Relaxed surfaces of WN (P-6m2)

Miller indices refer to the conventional cell with roughly a = 2.9 Å, c = 2.9 Å. A slab's termination, or an adsorbate's site, needn't be the most stable one. Unless it was free, the lattice is the bulk crystal's, which may come from another functional.

A (0001) slab with OH added as an adsorbate (HN12OW12), relaxed in RPBE with the first 14 atoms held:
26
Lattice="2.8787 4.9861 0 -2.8787 4.9861 0 0 0 23.4913" pbc="T T F"
N -1.439 4.097 6.442
N 1.439 4.097 6.442
W -1.439 2.523 7.638
W 1.439 2.523 7.638
W 0 4.97 7.575
W 0 9.956 7.575
N 0 1.659 9.087
N -1.439 4.175 9.08
N 1.439 4.175 9.08
N 0 6.645 9.087
W 0 0.024 10.499
W -1.439 2.517 10.492
W 1.439 2.517 10.492
W 0 5.011 10.499
N 0.032 1.684 11.783
N -1.439 4.199 11.762
N -0.032 6.67 11.784
N 1.44 4.107 12.013
W -0.034 4.881 13.375
W -1.439 7.393 13.435
W 0.034 9.867 13.375
N -0.085 1.502 14.521
N 0.085 6.488 14.522
W -1.44 2.929 14.806
O -1.44 3.508 16.598
H -1.44 4.469 16.758
